Relaxed structures from a DFT study of these cases:
- an O vacancy with 2 N in place of 2 O beside it near the interface of amorphous SiO2 on amorphous InGaZnO4 (model 2)
- an O vacancy near the interface of amorphous SiO2 on amorphous InGaZnO4 (model 2)

They can include metastable forms and reference structures, such as a clean host or a free molecule. Learned potentials proposed many of the starting structures, and made any amorphous part.

A periodic cell (Ga20In20N2O147Si35Zn20, charge +1, net moment 1 μB), relaxed in HSE06:
244
Lattice="11 0 0 0 11 0 0 0 26.7144" pbc="T T T"
In 8.377 5.644 0.034
In 10.993 9.009 0.009
O 6.991 1.381 0.127
O 3.605 9.03 0.066
Zn 9.055 1.126 0.181
O 7.24 3.862 0.53
Zn 10.764 3.493 0.558
O 6.741 6.829 0.697
Zn 5.92 0.057 0.901
O 6.834 9.39 0.887
Ga 2.617 10.524 0.987
O 9.771 10.53 0.985
Zn 2.745 7.517 1.086
O 9.822 7.846 1.336
O 1.514 9.156 1.63
O 9.574 2.38 1.74
Zn 2.421 2.546 1.661
O 3.967 6.197 1.673
O 4.271 0.004 1.763
O 1.055 4.056 1.979
O 9.08 5.288 2.029
O 1.71 0.829 2.091
In 8.517 9.186 2.255
Zn 10.642 0.697 2.36
Zn 10.714 6.537 2.375
In 5.747 6.589 2.538
In 7.911 3.35 2.567
O 3.517 3.277 3.016
O 1.514 6.849 2.979
In 2.844 5.214 3.151
O 6.652 1.946 3.422
O 7.458 7.584 3.41
Ga 1.7 8.647 3.385
Ga 4.572 10.267 3.451
O 6.753 5.016 3.612
O 8.94 10.709 3.584
In 0.054 3.545 3.708
O 3.554 8.737 3.665
Ga 8.479 5.921 3.763
O 6.348 10.138 3.79
Zn 4.862 2.371 4.055
Zn 2.011 0.897 4.2
O 0.188 1.573 4.15
O 9.15 3.964 4.316
O 4.452 6.23 4.375
O 10.05 6.632 4.373
O 1.038 9.992 4.443
Ga 7.387 0.574 4.471
O 3.919 0.586 4.556
O 1.521 4.587 5.013
Zn 10.14 0.08 5.094
Zn 6.822 8.579 5.081
Ga 5.754 5.138 5.322
Ga 3.679 7.66 5.387
O 4.57 3.647 5.611
O 8.691 1.277 5.663
N 1.707 7.785 5.747
In 0.253 6.203 6.044
O 4.962 8.91 5.997
Ga 2.755 3.587 6.073
O 6.662 6.71 6.144
O 2.258 1.812 6.192
O 8.02 9.568 6.221
O 6.216 1.002 6.279
Ga 1.3 9.576 6.259
In 9.036 3.191 6.353
O 7.071 4.225 6.373
In 4.495 10.945 6.576
O 9.594 5.144 6.939
O 0.071 10.82 6.852
O 3.906 6.554 6.961
Zn 7.941 0.483 7.344
Zn 6.154 2.746 7.266
Ga 7.845 5.788 7.265
O 2.736 10.047 7.252
Ga 0.88 1.435 7.379
O 10.827 2.9 7.514
Zn 5.355 7.589 7.553
O 2.7 4.051 7.852
Ga 8.012 8.842 7.862
O 8.043 2.365 8.138
N 0.994 6.291 8.2
O 8.823 7.248 8.168
Ga 2.86 5.881 8.299
Zn 10.985 4.587 8.536
O 4.395 0.657 8.654
O 6.337 8.605 8.725
Zn 3.366 2.544 8.851
O 8.363 10.33 8.876
O 5.411 3.168 8.997
O 7.172 5.478 9.016
O 1.673 1.287 9.092
In 2.804 10.29 9.278
Ga 0.802 7.722 9.482
O 4.129 5.861 9.722
O 2.676 8.035 9.699
Ga 8.67 2.737 9.797
Ga 5.662 4.791 9.848
Ga 8.78 6.281 9.826
O 0.627 9.658 9.989
Zn 9.842 10.535 10.04
O 9.499 4.469 10.112
O 9.983 1.512 10.196
In 5.345 1.444 10.407
Ga 0.712 1.97 10.545
O 10.352 7.23 10.462
In 6.879 8.959 10.654
O 3.672 2.643 10.816
O 1.056 3.765 10.878
O 7.39 2.2 11.08
Ga 3.645 7.181 11.122
O 7.882 7.122 11.231
O 3.359 10.661 11.211
O 6.041 10.734 11.386
O 8.703 9.754 11.604
Ga 2.761 3.934 11.658
O 5.901 4.791 11.689
O 5.288 7.963 11.821
Zn 10.6 4.701 11.906
In 1.48 10.086 11.938
O 0.876 1.097 12.149
O 3.013 5.713 12.202
In 7.673 0.488 12.437
In 9.615 7.941 12.391
O 2.694 8.274 12.431
Zn 6.892 3.423 12.635
In 6.672 6.391 12.797
In 4.3 9.716 12.848
O 10.763 6.284 12.937
Zn 1.437 7.038 13.271
O 2.596 3.463 13.427
O 0.253 9.071 13.417
O 6.205 1.852 13.474
O 10.303 3.484 13.599
O 8.03 4.738 13.554
O 8.996 0.738 13.886
In 0.931 2.168 13.893
O 8.092 7.58 13.881
O 2.376 10.494 13.94
O 5.546 10.51 14.23
In 3.455 5.111 14.269
O 5.244 6.283 14.396
Si 9.15 4.114 14.582
Si 1.081 9.857 14.632
Si 5.594 1.036 14.75
O 0.12 0.066 15.124
O 2.162 6.493 15.129
O 4.138 1.615 15.168
Si 9.482 10.993 15.198
O 8.916 9.504 15.338
Si 8.114 8.127 15.407
O 8.314 3.034 15.451
O 3.983 8.257 15.639
O 1.626 2.516 15.722
O 9.825 5.056 15.733
Si 5.262 7.27 15.723
O 6.555 8.187 15.843
O 1.38 8.873 15.861
O 6.55 1.212 16.052
Si 3.153 2.449 16.118
Si 2.502 7.75 16.112
O 3.861 4.018 16.16
O 9.105 0.77 16.546
Si 7.947 1.882 16.515
O 8.83 7.256 16.535
O 5.075 6.234 16.943
Si 9.389 5.853 17.078
Si 4.638 4.765 17.436
O 3.174 1.937 17.631
O 2.577 7.468 17.677
O 5.914 3.925 17.855
O 8.24 5.08 17.902
O 7.945 2.444 18.02
O 10.569 6.177 18.131
O 0.766 0.768 18.384
Si 7.391 3.862 18.518
O 3.637 4.851 18.667
Si 2.034 1.756 18.756
O 1.419 3.172 19.224
Si 2.583 7.898 19.236
O 9.904 9.753 19.223
Si 10.872 0.039 19.538
O 2.997 9.436 19.46
Si 10.858 6.532 19.693
O 1.129 7.513 19.791
O 2.917 1.067 19.927
O 7.374 3.904 20.119
O 3.644 7.034 20.071
Si 3.787 5.441 20.177
O 9.923 1.112 20.313
O 9.688 7.406 20.405
O 0.118 5.121 20.46
Si 2.572 10.604 20.506
Si 1.253 3.971 20.62
Si 9.307 8.972 20.558
O 0.976 10.522 20.616
O 5.235 5.21 20.766
O 7.716 9.034 20.906
O 2.634 4.717 21.03
Si 6.503 4.449 21.367
O 0.967 2.841 21.736
Si 9.402 0.566 21.754
O 9.829 9.956 21.795
O 7.785 0.512 21.866
O 3.211 10.494 21.955
O 5.942 3.215 22.236
O 7.343 5.491 22.23
O 5.672 9.854 22.236
Si 7.263 9.983 22.169
O 10.043 1.486 22.909
Si 4.444 10.59 22.961
Si 0.46 2.243 23.132
O 4.928 1.072 23.355
O 9.62 4.957 23.369
O 8.857 7.374 23.353
Si 8.274 5.863 23.488
Si 5.36 2.596 23.582
O 7.842 9.683 23.665
O 1.401 1.21 23.969
O 4.005 3.337 24.132
O 0.472 3.452 24.187
O 0.957 5.972 24.218
Si 8.887 8.645 24.348
O 3.967 9.876 24.315
Si 10.788 4.87 24.45
O 6.493 2.773 24.738
O 3.253 7.324 24.73
O 10.312 9.184 24.808
O 7.556 5.605 24.881
Si 2.087 6.35 25.307
Si 4.067 8.615 25.294
O 5.638 8.248 25.407
Si 1.238 1.266 25.59
Si 3.498 3.508 25.649
O 2.805 4.95 25.837
O 8.213 8.146 25.77
O 10.249 4.887 26.001
O 10.823 1.806 26.159
O 2.401 2.369 26.193
O 1.592 10.813 26.183
Si 6.373 2.834 26.35
O 1.344 7.119 26.516
Si 6.786 8.175 26.51
O 4.771 3.137 26.63

A periodic cell (Ga20In20N2O147Si35Zn20), relaxed in HSE06:
244
Lattice="11 0 0 0 11 0 0 0 26.7144" pbc="T T T"
In 8.368 5.662 0.045
In 0.004 9.004 0.046
O 6.955 1.375 0.114
O 3.55 9.023 0.105
Zn 9.025 1.1 0.185
O 7.218 3.869 0.521
Zn 10.727 3.464 0.559
O 6.742 6.847 0.707
Zn 5.88 0.066 0.915
O 6.825 9.411 0.898
O 9.761 10.519 0.991
Ga 2.556 10.493 1.068
Zn 2.698 7.516 1.189
O 9.769 7.808 1.292
O 4.008 6.182 1.644
O 9.519 2.352 1.704
Zn 2.397 2.557 1.663
O 1.454 9.146 1.749
O 4.233 0.025 1.771
O 1.028 4.033 1.945
O 9.075 5.269 2.016
O 1.665 0.859 2.08
Zn 10.734 6.523 2.304
In 8.524 9.186 2.255
Zn 10.625 0.722 2.383
In 7.903 3.358 2.562
In 5.743 6.625 2.557
O 1.548 6.779 2.828
O 3.508 3.264 3.024
In 2.889 5.214 3.137
O 6.653 1.952 3.424
O 7.473 7.597 3.418
Ga 4.551 10.254 3.447
O 6.758 5.034 3.611
Ga 1.655 8.562 3.575
O 3.58 8.714 3.597
O 8.945 10.72 3.58
In 0.071 3.651 3.728
Ga 8.496 5.923 3.751
O 6.339 10.151 3.792
Zn 4.861 2.36 4.056
Zn 1.997 0.937 4.182
O 0.179 1.687 4.16
O 9.135 3.975 4.305
O 10.095 6.601 4.317
O 4.459 6.231 4.386
O 1.02 10.175 4.405
O 3.918 0.594 4.548
Ga 7.399 0.575 4.456
O 1.562 4.618 5.024
Zn 10.197 0.129 5.068
Zn 6.799 8.593 5.076
Ga 5.766 5.149 5.321
Ga 3.622 7.651 5.401
N 1.69 7.872 5.466
O 4.592 3.644 5.621
O 8.697 1.272 5.66
In 0.347 6.313 6.01
O 4.94 8.902 5.991
Ga 2.773 3.596 6.077
O 6.687 6.719 6.147
O 2.28 1.823 6.217
Ga 1.311 9.585 6.177
O 7.994 9.571 6.235
O 6.211 1.001 6.286
In 9.052 3.195 6.332
O 7.09 4.233 6.372
In 4.479 10.947 6.553
O 9.633 5.166 6.896
O 0.076 10.812 6.873
O 3.925 6.528 6.963
Zn 6.154 2.752 7.24
Ga 7.882 5.792 7.249
O 2.724 10.046 7.239
Zn 7.939 0.472 7.328
Ga 0.883 1.423 7.372
O 10.818 2.885 7.528
Zn 5.36 7.592 7.524
O 2.704 4.052 7.863
Ga 8.004 8.832 7.863
O 8.05 2.359 8.13
N 1.006 6.3 8.197
O 8.843 7.253 8.178
Ga 2.867 5.884 8.296
Zn 10.99 4.61 8.451
O 4.394 0.657 8.651
O 6.336 8.578 8.732
Zn 3.365 2.535 8.843
O 8.338 10.32 8.896
O 5.423 3.174 8.986
O 7.195 5.474 9.009
O 1.673 1.286 9.099
In 2.8 10.29 9.257
Ga 0.808 7.716 9.472
O 4.133 5.857 9.734
O 2.68 8.042 9.712
Ga 8.686 2.743 9.777
Ga 5.675 4.798 9.832
Ga 8.793 6.276 9.824
O 0.624 9.65 9.993
Zn 9.85 10.533 10.012
O 9.509 4.468 10.115
O 9.979 1.507 10.215
In 5.368 1.448 10.375
Ga 0.712 1.967 10.546
O 10.369 7.217 10.475
In 6.897 8.971 10.642
O 3.695 2.638 10.814
O 1.069 3.748 10.923
O 7.402 2.206 11.074
Ga 3.656 7.182 11.117
O 7.896 7.125 11.232
O 3.359 10.651 11.198
O 6.05 10.742 11.386
O 8.716 9.756 11.609
Ga 2.784 3.926 11.658
O 5.913 4.796 11.682
O 5.302 7.965 11.82
Zn 10.609 4.713 11.888
In 1.488 10.075 11.929
O 0.879 1.086 12.151
O 3.021 5.709 12.208
In 7.699 0.499 12.416
In 9.626 7.939 12.387
O 2.709 8.269 12.442
Zn 6.898 3.424 12.624
In 6.68 6.397 12.787
In 4.318 9.726 12.823
O 10.768 6.277 12.953
Zn 1.448 7.029 13.259
O 2.634 3.451 13.434
O 0.262 9.067 13.418
O 6.224 1.852 13.48
O 10.311 3.481 13.606
O 8.031 4.734 13.564
O 8.991 0.727 13.899
In 0.949 2.175 13.876
O 8.102 7.576 13.887
O 2.385 10.496 13.938
O 5.544 10.505 14.233
In 3.471 5.113 14.262
O 5.258 6.283 14.4
Si 9.156 4.109 14.583
Si 1.092 9.856 14.627
Si 5.606 1.031 14.747
O 0.127 0.057 15.13
O 2.173 6.486 15.132
O 4.154 1.613 15.177
Si 9.491 10.985 15.204
Si 8.122 8.12 15.412
O 8.931 9.493 15.358
O 8.322 3.029 15.46
O 1.633 2.507 15.715
O 9.829 5.047 15.743
Si 5.273 7.266 15.728
O 3.993 8.251 15.656
O 6.564 8.185 15.852
O 1.391 8.871 15.858
O 6.56 1.2 16.055
Si 3.159 2.445 16.114
Si 2.509 7.745 16.112
O 3.866 4.015 16.163
Si 7.955 1.873 16.516
O 8.827 7.243 16.545
O 9.116 0.764 16.554
O 5.089 6.226 16.948
Si 9.389 5.841 17.086
Si 4.642 4.759 17.437
O 3.172 1.935 17.631
O 2.571 7.46 17.68
O 5.914 3.915 17.863
O 8.241 5.068 17.914
O 7.945 2.432 18.024
O 10.566 6.167 18.143
O 0.769 0.757 18.387
Si 7.391 3.849 18.526
O 3.637 4.846 18.666
Si 2.037 1.746 18.759
O 1.42 3.16 19.233
Si 2.581 7.89 19.238
O 9.903 9.744 19.228
Si 10.874 0.03 19.542
O 2.998 9.427 19.462
Si 10.858 6.523 19.704
O 1.127 7.507 19.796
O 2.923 1.055 19.926
O 7.37 3.886 20.128
O 3.64 7.025 20.073
Si 3.789 5.432 20.177
O 9.927 1.107 20.311
O 9.687 7.401 20.412
O 0.125 5.112 20.469
Si 2.577 10.594 20.512
Si 1.256 3.956 20.633
Si 9.305 8.968 20.568
O 0.98 10.512 20.617
O 5.242 5.209 20.756
O 7.714 9.032 20.916
O 2.641 4.704 21.032
Si 6.5 4.44 21.375
O 0.974 2.824 21.744
Si 9.398 0.567 21.753
O 9.831 9.959 21.794
O 7.779 0.512 21.85
O 3.216 10.478 21.958
O 5.915 3.213 22.236
O 7.343 5.481 22.233
Si 7.261 9.985 22.18
O 5.671 9.847 22.266
O 10.035 1.491 22.904
Si 4.434 10.579 22.988
Si 0.457 2.234 23.147
O 8.836 7.387 23.348
O 4.914 1.069 23.356
O 9.625 4.974 23.364
Si 8.273 5.869 23.493
Si 5.336 2.597 23.588
O 7.862 9.708 23.666
O 1.385 1.19 23.981
O 3.977 3.333 24.131
O 0.469 3.457 24.18
O 0.952 5.977 24.236
O 3.939 9.877 24.339
Si 8.885 8.65 24.361
Si 10.784 4.873 24.459
O 6.473 2.783 24.734
O 3.238 7.328 24.747
O 10.313 9.163 24.828
O 7.556 5.608 24.883
Si 2.075 6.358 25.336
Si 4.028 8.623 25.339
O 5.605 8.276 25.441
Si 1.22 1.239 25.609
Si 3.471 3.501 25.653
O 2.785 4.945 25.844
O 8.178 8.162 25.759
O 10.231 4.876 26
O 10.796 1.788 26.137
O 2.38 2.357 26.185
O 1.569 10.791 26.216
Si 6.352 2.836 26.352
O 1.333 7.131 26.535
Si 6.768 8.195 26.527
O 4.748 3.132 26.624

A periodic cell (Ga20In20N2O147Si35Zn20), relaxed in HSE06:
244
Lattice="11 0 0 0 11 0 0 0 26.7144" pbc="T T T"
O 1.305 6.96 0.034
O 6.919 1.299 0.077
Zn 8.932 1.048 0.168
In 0.107 9.06 0.245
O 3.676 9.053 0.165
Zn 10.622 3.317 0.468
O 7.185 3.803 0.525
O 6.689 6.822 0.746
O 6.882 9.405 0.869
Zn 5.833 10.985 0.868
O 9.709 10.502 0.96
Ga 2.604 10.49 1.081
Zn 0.109 6.076 1.472
Zn 2.869 7.625 1.498
Zn 2.32 2.562 1.592
O 4.044 6.102 1.641
O 9.404 2.347 1.661
O 4.229 0.114 1.782
O 0.901 4.009 1.787
O 9.181 5.468 1.839
O 1.611 9.115 1.814
O 1.556 0.851 1.976
O 10.252 8.062 2.008
In 8.538 9.319 2.34
Zn 10.503 0.789 2.429
In 7.944 3.513 2.627
In 5.683 6.862 2.634
O 1.452 6.557 2.806
O 3.333 3.198 3.055
In 2.987 5.211 3.185
O 4.182 8.436 3.261
O 6.622 2.142 3.449
O 7.556 7.754 3.395
Ga 4.641 10.184 3.397
Ga 0.639 8.16 3.503
O 8.935 10.962 3.52
O 6.934 5.231 3.551
Ga 8.746 6.208 3.569
In 0.256 3.671 3.739
O 6.431 10.295 3.719
Zn 1.906 0.683 3.939
Zn 4.772 2.337 3.995
O 0.279 1.714 4.219
O 9.329 4.17 4.219
O 0.657 10.038 4.277
O 3.784 0.462 4.441
Ga 7.364 0.751 4.444
O 4.495 6.151 4.413
O 10.17 6.974 4.485
Zn 10.133 0.158 5.107
O 1.649 4.621 5.072
Zn 6.822 8.713 5.056
Ga 5.917 5.173 5.225
Ga 3.632 7.698 5.223
N 1.71 7.887 5.258
O 8.692 1.393 5.639
O 4.69 3.651 5.564
O 4.921 9.005 5.829
Ga 1.311 9.574 6.02
Ga 2.893 3.622 6.106
In 0.43 6.344 6.072
O 6.708 6.787 6.124
O 6.175 1.045 6.205
O 8.047 9.665 6.205
In 9.147 3.283 6.289
O 7.183 4.28 6.306
O 2.564 1.822 6.432
In 4.367 0.071 6.495
O 0.155 10.852 6.81
O 9.683 5.211 6.917
O 3.858 6.713 6.91
Zn 6.183 2.818 7.153
Ga 7.923 5.864 7.208
O 2.7 9.992 7.17
Zn 7.922 0.546 7.3
Ga 0.978 1.431 7.337
O 10.938 2.922 7.442
Zn 5.345 7.715 7.405
Ga 8.031 8.889 7.824
O 2.803 4.146 7.865
O 8.095 2.417 8.081
N 1.035 6.324 8.196
O 8.87 7.314 8.161
Ga 2.919 5.983 8.274
Zn 0.048 4.612 8.462
O 4.408 0.632 8.619
O 6.353 8.616 8.665
Zn 3.375 2.538 8.778
O 5.462 3.183 8.924
O 8.338 10.38 8.86
O 7.24 5.484 8.96
O 1.692 1.276 9.098
In 2.807 10.275 9.196
Ga 0.81 7.74 9.455
Ga 8.697 2.763 9.748
O 4.202 5.915 9.693
O 2.688 8.043 9.691
Ga 5.71 4.812 9.775
Ga 8.814 6.289 9.789
O 0.618 9.653 9.961
Zn 9.852 10.555 9.982
O 9.536 4.478 10.093
O 9.992 1.527 10.179
In 5.394 1.457 10.309
Ga 0.725 1.966 10.522
O 10.388 7.208 10.463
In 6.898 8.974 10.59
O 3.728 2.651 10.757
O 1.085 3.749 10.889
O 7.415 2.206 11.039
Ga 3.683 7.186 11.091
O 3.36 10.637 11.148
O 7.906 7.135 11.195
O 6.052 10.748 11.343
Ga 2.806 3.917 11.616
O 5.949 4.797 11.631
O 8.719 9.756 11.567
O 5.323 7.975 11.794
Zn 10.624 4.717 11.863
In 1.5 10.074 11.888
O 0.881 1.081 12.127
O 3.047 5.699 12.166
In 7.699 0.494 12.381
In 9.634 7.941 12.357
O 2.727 8.262 12.415
Zn 6.91 3.423 12.59
In 6.695 6.396 12.749
In 4.332 9.737 12.774
O 10.776 6.276 12.937
Zn 1.462 7.022 13.215
O 2.652 3.437 13.394
O 0.275 9.068 13.376
O 6.236 1.855 13.456
O 10.327 3.479 13.586
O 8.041 4.725 13.551
In 0.963 2.169 13.847
O 8.988 0.692 13.874
O 8.119 7.56 13.862
O 2.399 10.496 13.901
In 3.485 5.099 14.224
O 5.555 10.504 14.195
O 5.272 6.266 14.368
Si 9.17 4.098 14.565
Si 1.109 9.85 14.587
Si 5.618 1.026 14.717
O 0.141 0.045 15.098
O 2.188 6.47 15.092
O 4.166 1.603 15.161
Si 9.505 10.957 15.175
O 8.965 9.459 15.342
O 8.344 3.006 15.436
Si 8.137 8.096 15.389
O 4.008 8.234 15.63
O 1.642 2.496 15.689
O 9.838 5.026 15.741
Si 5.287 7.25 15.695
O 6.576 8.171 15.82
O 1.408 8.858 15.815
O 6.573 1.181 16.026
Si 3.165 2.429 16.096
O 3.864 4.002 16.144
Si 2.52 7.728 16.071
O 9.129 0.732 16.526
Si 7.973 1.845 16.483
O 8.819 7.214 16.534
O 5.104 6.209 16.919
Si 9.391 5.82 17.082
Si 4.66 4.74 17.405
O 3.171 1.908 17.612
O 2.572 7.434 17.639
O 5.932 3.885 17.807
O 8.255 5.037 17.919
O 7.963 2.397 17.995
O 10.557 6.16 18.152
O 0.786 0.729 18.435
Si 7.396 3.807 18.494
O 3.679 4.82 18.656
Si 2.067 1.716 18.767
Si 2.601 7.869 19.193
O 1.46 3.13 19.253
O 9.947 9.711 19.316
O 3.004 9.411 19.409
Si 10.916 0.003 19.608
Si 10.885 6.499 19.707
O 1.16 7.478 19.778
O 2.977 1.027 19.922
O 3.677 7.019 20.026
O 7.342 3.811 20.096
Si 3.825 5.428 20.157
O 9.956 1.069 20.382
O 0.157 5.085 20.465
O 9.748 7.368 20.479
Si 2.641 10.56 20.5
Si 1.298 3.944 20.64
Si 9.375 8.933 20.664
O 1.046 10.504 20.671
O 5.271 5.217 20.761
O 2.677 4.709 21.023
O 7.797 8.973 21.067
Si 6.521 4.413 21.349
Si 9.455 0.534 21.836
O 1.022 2.833 21.775
O 9.917 9.933 21.883
O 3.354 10.39 21.906
O 7.844 0.446 22.003
O 7.44 5.452 22.14
O 5.925 3.217 22.251
Si 7.366 9.911 22.349
O 5.781 9.755 22.452
O 10.079 1.503 22.954
Si 4.49 10.518 23.022
Si 0.508 2.236 23.174
O 4.932 1.033 23.347
O 9.667 4.912 23.368
Si 8.309 5.807 23.447
O 8.914 7.317 23.423
Si 5.338 2.566 23.585
O 8.002 9.634 23.831
O 1.425 1.159 23.977
O 3.967 3.28 24.133
O 0.533 3.45 24.226
O 0.961 5.983 24.35
O 3.924 9.827 24.354
Si 10.809 4.855 24.485
Si 8.994 8.526 24.497
O 6.461 2.753 24.742
O 7.483 5.518 24.77
O 3.212 7.311 24.924
O 10.422 8.976 25.016
O 5.666 8.262 25.424
Si 4.073 8.606 25.396
Si 2.079 6.299 25.486
Si 1.217 1.161 25.601
Si 3.46 3.429 25.656
O 2.79 4.867 25.889
O 8.263 7.974 25.884
O 10.187 4.854 26.005
O 10.763 1.675 26.083
O 2.359 2.293 26.184
O 1.597 10.722 26.21
Si 6.323 2.764 26.358
O 4.724 3.043 26.633
Si 6.791 8.152 26.557
In 8.196 5.552 26.662

A periodic cell (Ga20In20O150Si35Zn20), relaxed in r2SCAN:
245
Lattice="11 0 0 0 11 0 0 0 26.7144" pbc="T T T"
Zn 8.763 1.302 0.147
O 4.592 3.224 0.052
O 1.196 7.051 0.125
O 3.559 8.974 0.135
O 6.749 1.412 0.26
In 10.788 9.123 0.29
Zn 10.774 3.402 0.646
O 7.107 3.913 0.607
O 6.615 6.873 0.711
O 6.575 9.511 0.698
Ga 2.595 10.359 0.937
O 9.431 10.638 0.876
Zn 5.684 0.183 1.292
Zn 2.777 7.585 1.358
O 3.812 0.565 1.472
Zn 0.132 6.086 1.637
Zn 2.746 2.195 1.711
O 9.382 2.458 1.66
O 3.925 6.115 1.68
O 1.27 9.4 1.792
O 9.154 5.53 1.928
O 0.95 4.288 1.975
O 9.736 8.126 1.992
In 8.118 9.58 2.232
Zn 10.293 0.771 2.322
O 1.093 1.425 2.589
In 5.684 6.651 2.58
In 8.095 3.654 2.811
O 1.382 6.87 2.978
O 3.463 8.867 3.05
O 3.327 3.235 3.193
In 2.824 5.26 3.238
Ga 8.953 6.904 3.206
O 6.278 10.576 3.166
O 7.32 7.884 3.344
O 8.947 0.006 3.548
O 6.743 5.114 3.484
O 6.707 2.247 3.576
Ga 1.635 8.621 3.568
In 0.51 3.236 3.782
Ga 4.641 10.03 3.826
Zn 4.864 2.437 4.03
Zn 1.897 0.716 4.29
O 9.605 3.737 4.316
O 4.444 6.241 4.423
O 3.84 0.584 4.467
Ga 7.402 0.798 4.473
O 0.938 9.961 4.658
O 9.616 6.694 4.918
O 1.768 4.664 5.147
Ga 5.971 5.139 5.178
O 0.591 1.785 5.302
Zn 6.972 8.582 5.252
O 5.036 9.005 5.349
Zn 10.067 10.893 5.293
O 2.021 7.771 5.504
O 4.842 3.706 5.658
Ga 3.898 7.568 5.654
O 8.738 1.252 5.781
O 8.618 9.386 5.811
O 6.326 0.456 6.026
O 6.717 6.742 5.985
In 0.526 6.294 6.083
Ga 3.063 3.719 6.211
O 7.502 4.354 6.169
Ga 8.472 6.029 6.33
In 9.414 3.124 6.351
Ga 1.29 9.467 6.513
In 4.359 0.358 6.599
O 2.863 1.907 6.673
O 10.007 5.159 7.031
O 0.14 10.853 7.084
O 4.224 6.699 7.221
O 2.975 9.816 7.181
Ga 1.034 1.499 7.256
Zn 7.772 0.507 7.365
O 0.056 8.257 7.365
Ga 9.23 8.801 7.402
Zn 6.575 3.577 7.656
O 10.899 2.837 7.856
Zn 6.082 6.983 7.93
O 8.431 7.202 7.923
O 2.938 4.188 7.962
O 8.072 2.368 8.108
O 1.252 6.158 8.243
Ga 3.099 5.98 8.468
O 8.492 10.075 8.572
O 4.687 0.557 8.693
Zn 0.198 4.542 8.731
Zn 3.426 2.426 8.817
O 5.693 8.636 8.854
O 1.75 1.304 9.037
O 6.886 5.426 8.959
O 5.47 3.082 9.101
In 3.84 9.643 9.127
Ga 0.769 7.808 9.207
Ga 8.651 6.155 9.549
O 2.729 7.821 9.618
Zn 10.101 10.516 9.624
Ga 8.658 2.748 9.776
O 4.108 5.709 9.996
O 10.297 7.09 10.042
O 0.694 9.543 9.99
O 9.398 4.45 10.083
Ga 5.594 4.629 10.078
In 7.159 9.019 10.211
O 9.853 1.397 10.267
Ga 0.675 1.974 10.321
In 5.244 1.355 10.714
O 0.976 3.826 10.674
O 3.648 2.708 10.798
O 7.882 7.111 10.992
O 7.44 2.27 11.125
O 3.699 10.607 11.065
Ga 3.655 7.139 11.22
O 8.991 9.683 11.228
O 6.377 10.644 11.331
Ga 2.661 3.995 11.564
In 1.712 10.197 11.72
O 5.347 7.839 11.785
In 8.249 0.501 11.937
O 0.888 1.13 11.922
Zn 10.549 4.617 11.886
O 5.913 4.702 11.866
In 9.705 7.88 12.052
O 2.821 5.77 12.235
O 2.802 8.41 12.416
O 10.809 6.287 12.724
In 6.711 6.396 12.692
In 4.672 9.625 12.676
Zn 6.902 3.311 12.816
O 5.699 1.889 13.164
Zn 1.418 7.167 13.2
O 0.279 9.053 13.221
O 2.538 3.461 13.324
O 10.383 3.362 13.508
O 8.077 4.591 13.669
O 8.181 7.491 13.69
In 1.096 1.965 13.805
O 2.083 10.855 13.833
O 8.435 0.351 13.905
In 3.357 5.106 14.225
O 5.179 6.242 14.313
O 5.327 10.54 14.309
Si 0.908 9.95 14.453
Si 5.361 1.121 14.561
Si 9.289 3.959 14.582
O 10.818 0.057 14.973
O 3.919 1.637 15.13
O 2.087 6.569 15.059
Si 9.215 10.753 15.151
Si 8.111 7.91 15.258
O 9.091 9.166 15.38
O 8.623 2.791 15.484
Si 5.215 7.272 15.595
O 6.536 8.168 15.576
O 3.961 8.293 15.55
O 1.5 2.619 15.687
O 9.966 4.917 15.739
O 1.377 9.016 15.685
O 6.364 1.531 15.781
Si 2.452 7.859 15.992
Si 3.02 2.51 16.109
O 3.792 4.056 16.138
Si 7.817 1.764 16.424
O 8.527 6.884 16.414
O 8.68 0.408 16.517
O 5.028 6.299 16.883
Si 9.386 5.684 17.051
Si 4.616 4.819 17.37
O 3.062 1.99 17.627
O 2.482 7.603 17.578
O 5.925 4.016 17.77
O 7.741 2.26 17.963
O 8.416 4.792 17.987
O 10.48 6.283 18.096
O 0.671 0.811 18.428
Si 7.338 3.716 18.5
O 3.626 4.862 18.623
Si 1.953 1.8 18.772
Si 2.528 7.96 19.15
O 1.337 3.216 19.245
O 9.83 9.798 19.313
O 2.934 9.496 19.434
Si 10.808 0.081 19.604
Si 10.799 6.589 19.665
O 1.09 7.552 19.746
O 2.851 1.12 19.944
O 3.616 7.083 19.951
O 7.202 3.735 20.109
Si 3.752 5.492 20.115
O 9.867 1.152 20.403
O 0.053 5.176 20.445
O 9.659 7.449 20.455
Si 2.535 10.643 20.513
Si 1.198 4.037 20.63
Si 9.27 9.008 20.659
O 0.937 10.563 20.664
O 5.187 5.251 20.752
O 2.585 4.804 20.989
O 7.687 9.056 21.064
Si 6.418 4.42 21.353
O 0.946 2.921 21.781
Si 9.377 0.606 21.858
O 9.819 9.996 21.893
O 3.224 10.495 21.94
O 7.762 0.534 22.033
O 7.369 5.461 22.119
O 5.808 3.298 22.345
Si 7.255 9.999 22.343
O 5.665 9.875 22.455
O 10.028 1.562 22.98
Si 4.371 10.621 23.047
Si 0.456 2.31 23.185
O 4.791 1.127 23.423
O 9.54 4.895 23.424
Si 8.202 5.829 23.45
O 8.824 7.34 23.407
Si 5.218 2.656 23.687
O 7.886 9.672 23.817
O 1.362 1.241 24.03
O 3.849 3.38 24.241
O 0.504 3.532 24.237
O 0.747 6.088 24.414
O 3.813 9.883 24.372
Si 10.682 4.871 24.541
Si 8.88 8.563 24.471
O 7.382 5.578 24.789
O 6.322 2.813 24.868
O 3.004 7.366 24.877
O 10.316 9.005 25.01
O 5.512 8.153 25.331
Si 3.957 8.598 25.321
Si 1.893 6.375 25.511
Si 1.113 1.281 25.651
Si 3.329 3.538 25.761
O 2.609 4.966 25.95
O 8.136 8.049 25.862
O 10.668 1.823 26.131
O 10.117 4.842 26.081
O 2.253 2.376 26.29
O 1.418 10.841 26.305
Si 6.195 2.877 26.495
Si 6.635 8.196 26.485
In 8.159 5.583 26.682
